Relaxed structures from a DFT study of these cases:
- the reaction Si* + F* + C2H6(g) → Si(C2H5)* + HF(g) at a top Si atom (originally bonded to 3 O and 1 F) on α-cristobalite SiO2(101) with 4.9 F per nm²
- a top Si atom (originally bonded to 3 O and 1 F) carrying 1 C2H5 (the surface has 1 F fewer) on α-cristobalite SiO2(101) with 4.9 F per nm²

They can include metastable forms and reference structures, such as a clean host or a free molecule. Learned potentials proposed many of the starting structures, and made any amorphous part.

A slab (C2F7H13O56Si32), relaxed in r2SCAN+rVV10 with the first 40 atoms held:
110
Lattice="12.8567 0 0 -2.0524 12.6918 0 0 0 27.5" pbc="T T F"
H 7.08 2.814 6
H 3.353 5.987 6
H -0.375 9.16 6
H 8.755 12.333 6
H 1.73 0.184 6.474
H 10.859 3.357 6.474
H 7.132 6.53 6.474
H 3.405 9.703 6.474
O 5.86 1.102 7.332
O 2.133 4.275 7.332
O 11.262 7.448 7.332
O 7.535 10.621 7.332
Si 6.589 2.542 7.355
Si 2.862 5.715 7.355
Si -0.866 8.888 7.355
Si 8.264 12.061 7.355
Si 2.254 0.295 7.843
O 9.267 0.518 7.773
Si 11.383 3.467 7.843
O 5.539 3.691 7.773
Si 7.656 6.64 7.843
O 1.812 6.864 7.773
Si 3.929 9.813 7.843
O 10.941 10.037 7.773
O 0 2.816 7.898
O 9.129 5.989 7.898
O 5.402 9.162 7.898
O 1.675 12.335 7.898
Si 5.232 0.017 8.345
O 2.383 1.84 8.29
Si 1.505 3.19 8.345
O 11.512 5.013 8.29
Si 10.634 6.363 8.345
O 7.785 8.186 8.29
Si 6.907 9.536 8.345
O 4.058 11.358 8.29
O 7.806 2.577 8.414
O 4.078 5.75 8.414
O 0.351 8.923 8.414
O 9.481 12.096 8.414
Si 9.104 1.719 8.844
Si 5.375 4.89 8.848
Si 1.649 8.064 8.845
Si 10.779 11.238 8.844
O 10.407 2.674 8.866
O 6.68 5.846 8.865
O 2.953 9.02 8.866
O -0.774 12.192 8.866
O 5.252 0.657 9.829
O 1.541 3.826 9.828
O 10.667 6.989 9.835
O 6.941 10.163 9.834
O 8.907 1.123 10.331
O 5.171 4.293 10.33
O 1.449 7.475 10.333
O 10.577 10.645 10.331
Si 4.709 0.388 11.325
O 0.255 2.114 11.314
Si 1.006 3.549 11.324
O 9.368 5.283 11.325
Si 10.118 6.713 11.326
O 5.661 8.446 11.327
Si 6.396 9.884 11.326
O 1.935 11.63 11.321
O -0.053 4.702 11.727
O 9.079 7.876 11.739
O 5.349 11.036 11.742
Si 9.523 1.278 11.817
O 3.668 1.523 11.775
Si 5.777 4.432 11.824
Si 2.065 7.624 11.82
Si -1.659 10.799 11.815
O 10.997 0.625 11.883
O 7.255 3.779 11.876
O 3.536 6.967 11.884
O -0.188 10.14 11.877
O 9.66 2.831 12.237
O 5.934 5.99 12.234
O 2.209 9.178 12.242
O -1.512 12.352 12.235
Si 12.506 0.997 12.297
Si 8.757 4.16 12.304
Si 5.047 7.326 12.307
Si 1.319 10.514 12.3
O 5.949 0.419 12.36
O 2.211 3.592 12.383
O 11.333 6.749 12.388
O 7.613 9.932 12.385
O 8.551 0.495 12.834
O 4.81 3.666 12.848
Si -0.215 5.902 12.79
O 1.083 6.852 12.835
Si 8.918 9.084 12.797
O 10.22 10.027 12.836
Si 5.188 12.255 12.786
Si 3.49 2.713 12.888
F 12.547 1.554 13.77
F 8.784 4.718 13.775
F 5.078 7.887 13.777
F 1.339 11.081 13.77
F -0.414 5.312 14.23
F 8.711 8.502 14.237
F 4.959 11.686 14.23
H 2.359 1.395 14.561
C 3.203 2.093 14.591
H 4.717 0.528 14.759
H 2.851 2.948 15.179
C 4.414 1.441 15.27
H 5.271 2.117 15.285
H 4.182 1.174 16.301

A slab (C2F7H13O56Si32), relaxed in r2SCAN+rVV10 with the first 40 atoms held:
110
Lattice="12.8567 0 0 -2.0524 12.6918 0 0 0 27.5" pbc="T T F"
H 7.08 2.814 6
H 3.353 5.987 6
H -0.375 9.16 6
H 8.755 12.333 6
H 1.73 0.184 6.474
H 10.859 3.357 6.474
H 7.132 6.53 6.474
H 3.405 9.703 6.474
O 5.86 1.102 7.332
O 2.133 4.275 7.332
O 11.262 7.448 7.332
O 7.535 10.621 7.332
Si 6.589 2.542 7.355
Si 2.862 5.715 7.355
Si -0.866 8.888 7.355
Si 8.264 12.061 7.355
Si 2.254 0.295 7.843
O 9.267 0.518 7.773
Si 11.383 3.467 7.843
O 5.539 3.691 7.773
Si 7.656 6.64 7.843
O 1.812 6.864 7.773
Si 3.929 9.813 7.843
O 10.941 10.037 7.773
O 0 2.816 7.898
O 9.129 5.989 7.898
O 5.402 9.162 7.898
O 1.675 12.335 7.898
Si 5.232 0.017 8.345
O 2.383 1.84 8.29
Si 1.505 3.19 8.345
O 11.512 5.013 8.29
Si 10.634 6.363 8.345
O 7.785 8.186 8.29
Si 6.907 9.536 8.345
O 4.058 11.358 8.29
O 7.806 2.577 8.414
O 4.078 5.75 8.414
O 0.351 8.923 8.414
O 9.481 12.096 8.414
Si 9.104 1.719 8.845
Si 5.375 4.89 8.847
Si 1.65 8.065 8.844
Si 10.779 11.238 8.844
O 10.407 2.674 8.866
O 6.68 5.846 8.865
O 2.953 9.02 8.866
O -0.774 12.192 8.866
O 5.269 0.649 9.83
O 1.539 3.821 9.83
O 10.664 6.988 9.836
O 6.935 10.162 9.835
O 8.908 1.124 10.332
O 5.168 4.295 10.329
O 1.445 7.478 10.332
O 10.573 10.648 10.331
Si 4.696 0.384 11.315
O 0.227 2.116 11.306
Si 0.991 3.546 11.322
O 9.344 5.287 11.315
Si 10.102 6.713 11.323
O 5.641 8.453 11.327
Si 6.381 9.889 11.325
O 1.912 11.631 11.3
O 3.654 1.536 11.722
O -0.061 4.707 11.718
O 9.067 7.881 11.732
O 5.336 11.047 11.735
Si 9.505 1.285 11.825
Si 5.758 4.437 11.828
Si 2.051 7.632 11.823
Si -1.673 10.803 11.819
O 10.977 0.628 11.914
O 7.236 3.783 11.894
O 3.52 6.972 11.897
O -0.203 10.144 11.889
O 9.644 2.84 12.239
O 5.917 5.996 12.238
O 2.196 9.186 12.244
O -1.529 12.357 12.237
Si 12.492 1.004 12.303
Si 8.741 4.169 12.306
Si 5.032 7.333 12.312
Si 1.307 10.523 12.296
O 5.907 0.406 12.385
O 2.186 3.577 12.394
O 11.309 6.74 12.393
O 7.596 9.933 12.386
O 8.516 0.512 12.832
O 4.779 3.673 12.842
Si -0.229 5.902 12.787
O 1.06 6.863 12.832
Si 8.902 9.085 12.794
O 10.202 10.031 12.835
Si 5.164 12.256 12.79
Si 3.477 2.695 12.865
F 12.559 1.571 13.772
F 8.781 4.738 13.772
F 5.073 7.897 13.781
F 1.342 11.108 13.759
F -0.419 5.303 14.225
F 8.698 8.497 14.232
F 4.956 11.675 14.232
H 2.447 1.23 14.482
C 3.228 1.996 14.541
H 4.143 1.466 14.828
H 1.92 3.547 15.341
C 2.86 3.053 15.592
H 3.631 3.821 15.672
H 2.743 2.599 16.576

A slab (C2F7H13O56Si32), relaxed in r2SCAN+rVV10 with the first 40 atoms held:
110
Lattice="12.8567 0 0 -2.0524 12.6918 0 0 0 27.5" pbc="T T F"
H 7.08 2.814 6
H 3.353 5.987 6
H -0.375 9.16 6
H 8.755 12.333 6
H 1.73 0.184 6.474
H 10.859 3.357 6.474
H 7.132 6.53 6.474
H 3.405 9.703 6.474
O 5.86 1.102 7.332
O 2.133 4.275 7.332
O 11.262 7.448 7.332
O 7.535 10.621 7.332
Si 6.589 2.542 7.355
Si 2.862 5.715 7.355
Si -0.866 8.888 7.355
Si 8.264 12.061 7.355
Si 2.254 0.295 7.843
O 9.267 0.518 7.773
Si 11.383 3.467 7.843
O 5.539 3.691 7.773
Si 7.656 6.64 7.843
O 1.812 6.864 7.773
Si 3.929 9.813 7.843
O 10.941 10.037 7.773
O 0 2.816 7.898
O 9.129 5.989 7.898
O 5.402 9.162 7.898
O 1.675 12.335 7.898
Si 5.232 0.017 8.345
O 2.383 1.84 8.29
Si 1.505 3.19 8.345
O 11.512 5.013 8.29
Si 10.634 6.363 8.345
O 7.785 8.186 8.29
Si 6.907 9.536 8.345
O 4.058 11.358 8.29
O 7.806 2.577 8.414
O 4.078 5.75 8.414
O 0.351 8.923 8.414
O 9.481 12.096 8.414
Si 9.106 1.72 8.845
Si 5.376 4.891 8.845
Si 1.649 8.061 8.841
Si 10.779 11.238 8.843
O 10.407 2.676 8.866
O 6.68 5.848 8.864
O 2.95 9.022 8.865
O -0.774 12.193 8.866
O 5.212 0.634 9.846
O 1.534 3.843 9.816
O 10.677 7.002 9.829
O 6.948 10.175 9.829
O 8.929 1.125 10.336
O 5.187 4.291 10.328
O 1.457 7.43 10.312
O 10.585 10.643 10.33
Si 1.051 3.579 11.329
O 9.428 5.288 11.335
Si 10.154 6.729 11.328
O 5.671 8.477 11.332
Si 6.417 9.907 11.327
Si 4.733 0.423 11.378
O 0.353 2.12 11.369
O 1.959 11.672 11.483
O -0.036 4.701 11.747
O 9.103 7.876 11.749
Si 9.577 1.283 11.81
O 7.307 3.789 11.833
Si 5.834 4.455 11.802
O 3.58 6.93 11.836
Si 2.11 7.591 11.781
O -0.152 10.119 11.834
Si -1.622 10.785 11.804
O 5.379 11.064 11.75
O 11.06 0.646 11.851
O 3.711 1.568 11.859
O 2.273 9.154 12.142
O 9.707 2.835 12.233
O 6.007 6.019 12.184
O -1.464 12.336 12.229
Si 12.566 0.989 12.307
O 2.297 3.699 12.331
Si 8.801 4.162 12.296
Si 5.077 7.324 12.283
Si 1.347 10.453 12.324
O 6.025 0.489 12.351
O 11.382 6.784 12.375
O 7.648 9.949 12.371
O 8.626 0.492 12.842
Si -0.18 5.922 12.792
O 1.134 6.85 12.827
Si 8.945 9.094 12.796
O 10.26 10.02 12.834
Si 5.237 12.291 12.788
Si 3.536 2.812 12.915
O 4.884 3.721 12.862
F 12.583 1.507 13.795
F 8.799 4.707 13.771
F 5.077 7.851 13.765
F 1.324 10.795 13.858
F -0.391 5.353 14.239
F 8.724 8.527 14.24
F 4.982 11.733 14.233
H 2.513 0.288 14.391
C 3.185 2.337 14.662
H 4.228 0.42 14.76
H 2.193 2.728 14.907
C 3.246 0.842 14.976
H 3.889 2.89 15.292
H 3.033 0.652 16.028
